Relaxed structures: Fm-3m RbF(100) on I4/mmm K2MgH4(001)

1 cell of RbF(100) on 1 of K2MgH4(001), with [01-1] along [010]; the film is strained by +0.9% and +0.9% in the plane and −0.1% along its normal. The learned potential PET-MAD placed the film on the substrate, for up to three pairs of terminations. DFT then relaxed up to 6 Å on each side of the interface, with the rest of the substrate held and the rest of the film rigid, and the same atoms of each slab alone.

The interface (7 F, 12 H, 6 K, 3 Mg and 7 Rb atoms), relaxed in r2SCAN+rVV10:
35
Lattice="3.9862 0 0 0 3.9862 0 0 0 50.4" pbc="T T F"
K 1.99 1.988 6.831
H 3.979 3.982 6.795
H 1.991 0.004 8.784
Mg 3.985 0 8.769
H 0.003 1.993 8.788
K 1.987 1.989 10.705
H 3.983 3.985 10.773
K 0 0 13.525
H 1.993 1.993 13.475
H 1.993 0 15.474
H 0 1.993 15.474
Mg 1.993 1.993 15.474
K 0 0 17.423
H 1.993 1.993 17.472
K 1.991 1.988 20.231
H 3.984 3.981 20.178
H 3.984 1.987 22.173
H 1.991 3.98 22.173
Mg 3.984 3.98 22.162
K 1.99 1.986 24.139
H 3.983 3.979 24.151
F 1.981 1.977 26.87
Rb 3.974 3.97 26.926
Rb 1.961 1.97 29.674
F 3.955 3.963 29.702
F 1.973 1.958 32.466
Rb 3.966 3.952 32.466
Rb 1.973 1.958 35.258
F 3.966 3.952 35.258
F 1.973 1.958 38.049
Rb 3.966 3.952 38.049
Rb 1.983 1.967 40.838
F 3.965 3.955 40.868
F 1.973 1.958 43.583
Rb 3.966 3.952 43.635

The strained slab of Fm-3m RbF(100) alone (7 F and 7 Rb atoms), relaxed in r2SCAN+rVV10:
14
Lattice="3.9862 0 0 0 3.9862 0 0 0 30.24" pbc="T T F"
Rb 3.975 3.931 6.741
F 1.982 1.938 6.794
Rb 1.982 1.938 9.544
F 3.975 3.932 9.514
F 1.983 1.937 12.33
Rb 3.976 3.93 12.33
Rb 1.983 1.937 15.122
F 3.976 3.93 15.122
F 1.983 1.937 17.913
Rb 3.976 3.93 17.913
Rb 1.993 1.945 20.702
F 3.975 3.934 20.732
F 1.983 1.936 23.447
Rb 3.976 3.931 23.499
